Relaxed structures: monolayer α-In2Se3 (tetrahedral In down) on Hf(10-10)

The learned potential PET-MAD placed the sheet on the contact. DFT then relaxed the sheet and the contact's outer planes.

The sheet on a slab of the contact (Hf56In16Se24), relaxed in r2SCAN+rVV10:
96
Lattice="-2.0139 10.4646 0 -10.0696 -3.4882 0 0 0 32.3918" pbc="T T F"
Hf -8.056 -1.993 7.066
Hf -10.07 0.498 7.066
Hf -4.028 0.997 7.066
Hf -6.042 3.488 7.066
Hf -8.056 5.98 7.066
Hf -2.014 6.478 7.066
Hf -4.028 8.97 7.066
Hf -5.035 -1.744 7.952
Hf -7.049 0.748 7.952
Hf -1.007 1.246 7.952
Hf -9.063 3.239 7.952
Hf -3.021 3.737 7.952
Hf -11.076 5.731 7.952
Hf -5.035 6.229 7.952
Hf -9.063 -0.747 9.715
Hf -3.021 -0.249 9.715
Hf -5.035 2.242 9.715
Hf -7.049 4.734 9.715
Hf -1.007 5.232 9.715
Hf -9.063 7.226 9.715
Hf -3.021 7.724 9.715
Hf -6.042 -0.498 10.681
Hf 0 0 10.681
Hf -8.056 1.993 10.681
Hf -2.014 2.492 10.681
Hf -10.07 4.485 10.681
Hf -4.028 4.983 10.681
Hf -6.042 7.475 10.681
Hf -8.056 -1.993 12.457
Hf -10.07 0.498 12.457
Hf -4.028 0.997 12.457
Hf -6.042 3.488 12.457
Hf -8.056 5.98 12.457
Hf -2.014 6.478 12.457
Hf -4.028 8.97 12.457
Hf -5.035 -1.744 13.488
Hf -7.049 0.748 13.488
Hf -1.007 1.246 13.488
Hf -9.063 3.239 13.488
Hf -3.021 3.737 13.488
Hf -11.076 5.731 13.488
Hf -5.035 6.229 13.488
Hf -9.101 -0.691 15.098
Hf -4.897 2.077 15.07
Hf -6.955 4.59 15.114
Hf -1.098 5.318 15.103
Hf -9.007 7.204 15.074
Hf -3.163 7.879 15.094
Hf -3.041 -0.259 15.62
Hf -6.084 -0.517 16.124
Hf -12.01 6.999 16.076
Hf -1.985 2.569 16.209
Hf -8.2 2.021 16.284
Hf -10.087 4.506 16.278
Hf -6.05 7.335 16.376
Hf -4.037 4.897 16.569
Se -8.027 -1.949 17.183
Se -5.994 3.092 17.242
Se -8.037 5.881 17.179
Se -2.14 6.679 17.171
Se -10.12 0.566 17.288
Se -1.711 0.615 17.922
Se -4.384 -1.079 17.953
Se -4.926 6.305 18.726
In -11.116 5.935 18.871
In -3.245 2.999 19.089
In -9.027 3.489 19.105
In -9.826 -1.556 20.105
In -4.78 0.796 20.127
In -6.698 4.819 20.112
In -3.407 8.425 20.276
In -9.072 7.55 20.394
Se -7.211 -0.127 20.785
Se -1.737 3.157 21.415
Se -9.46 3.113 21.734
Se -3.238 -0.657 21.809
Se -5.275 3.31 21.772
Se -7.241 6.639 22.113
Se -11.144 6.8 22.195
Se -3.333 6.648 22.285
In -7.267 1.845 23.039
In -2.985 1.646 23.436
In -1.19 5.324 23.434
In -9.156 5.3 23.723
In -5.103 5.093 23.974
In -6.974 8.635 23.995
In -9.139 -2.03 24.229
In -3.096 8.436 24.288
Se -9.14 0.526 24.479
Se -5.254 0.695 24.53
Se -7.24 3.864 24.906
Se -2.945 3.913 24.917
Se -1.315 0.455 25.176
Se -10.96 3.926 25.182
Se -9.011 7.498 25.344
Se -5.201 7.377 25.472

The sheet on a slab of the contact (Hf70In16Se24), relaxed in r2SCAN+rVV10:
110
Lattice="-2.0139 10.4646 0 -10.0696 -3.4882 0 0 0 35.1911" pbc="T T F"
Hf -9.063 -0.747 7.098
Hf -3.021 -0.249 7.098
Hf -5.035 2.242 7.098
Hf -7.049 4.734 7.098
Hf -1.007 5.232 7.098
Hf -9.063 7.226 7.098
Hf -3.021 7.724 7.098
Hf -6.042 -0.498 7.969
Hf 0 0 7.969
Hf -8.056 1.993 7.969
Hf -2.014 2.492 7.969
Hf -10.07 4.485 7.969
Hf -4.028 4.983 7.969
Hf -6.042 7.475 7.969
Hf -8.056 -1.993 9.734
Hf -10.07 0.498 9.734
Hf -4.028 0.997 9.734
Hf -6.042 3.488 9.734
Hf -8.056 5.98 9.734
Hf -2.014 6.478 9.734
Hf -4.028 8.97 9.734
Hf -5.035 -1.744 10.683
Hf -7.049 0.748 10.683
Hf -1.007 1.246 10.683
Hf -9.063 3.239 10.683
Hf -3.021 3.737 10.683
Hf -11.076 5.731 10.683
Hf -5.035 6.229 10.683
Hf -9.063 -0.747 12.503
Hf -3.021 -0.249 12.503
Hf -5.035 2.242 12.503
Hf -7.049 4.734 12.503
Hf -1.007 5.232 12.503
Hf -9.063 7.226 12.503
Hf -3.021 7.724 12.503
Hf -6.042 -0.498 13.456
Hf 0 0 13.456
Hf -8.056 1.993 13.456
Hf -2.014 2.492 13.456
Hf -10.07 4.485 13.456
Hf -4.028 4.983 13.456
Hf -6.042 7.475 13.456
Hf -8.056 -1.993 15.239
Hf -10.07 0.498 15.239
Hf -4.028 0.997 15.239
Hf -6.042 3.488 15.239
Hf -8.056 5.98 15.239
Hf -2.014 6.478 15.239
Hf -4.028 8.97 15.239
Hf -5.035 -1.744 16.284
Hf -7.049 0.748 16.284
Hf -1.007 1.246 16.284
Hf -9.063 3.239 16.284
Hf -3.021 3.737 16.284
Hf -11.076 5.731 16.284
Hf -5.035 6.229 16.284
Hf -2.908 -0.4 17.827
Hf -9.138 -0.683 17.86
Hf -4.978 2.121 17.888
Hf -7.012 4.711 17.885
Hf -1.1 5.356 17.894
Hf -9.084 7.252 17.895
Hf -2.985 7.71 18.285
Hf -10.076 -3.442 18.918
Hf -9.998 4.51 18.915
Hf -6.082 7.465 18.9
Hf -6.169 -0.49 19.047
Hf -4.035 4.841 19.123
Hf -8.098 1.992 19.156
Hf -2.043 2.397 19.257
Se -8.117 -1.969 20.019
Se -10.197 0.582 19.972
Se -3.992 0.62 20
Se -6.056 3.39 19.995
Se -8.03 6.02 20.056
Se -4.264 6.961 20.644
Se -11.583 5.28 20.875
Se -3.004 3.741 21.511
In -1.132 0.69 21.731
In -9.59 3.044 21.7
In -6.905 0.659 21.961
In -9.716 6.902 22.57
In -4.845 9.037 22.64
In -6.212 5.587 22.833
In -4.773 2.278 22.907
Se -5.533 -1.835 23.011
In -1.869 5.801 23.032
Se -8.842 4.79 23.974
Se -9.843 -2.836 24.063
Se -3.748 7.214 24.361
Se -7.742 0.75 24.587
Se -3.374 0.687 24.625
Se -5.34 3.812 25.109
Se -1.573 4.077 25.063
In -5.487 -0.692 25.711
In -3.377 9.544 26.047
In -9.461 -0.806 26.111
In -9.325 5.78 26.36
In -7.204 2.467 26.706
In -3.355 2.51 26.779
In -5.233 5.904 26.831
Se -7.304 -2.186 27.003
In -1.327 5.707 27.106
Se -5.541 8.441 27.221
Se -11.488 4.801 27.437
Se -1.131 1.27 27.617
Se -5.332 1.062 27.852
Se -7.456 4.832 27.919
Se -9.196 1.206 28.005
Se -3.423 4.77 28.369
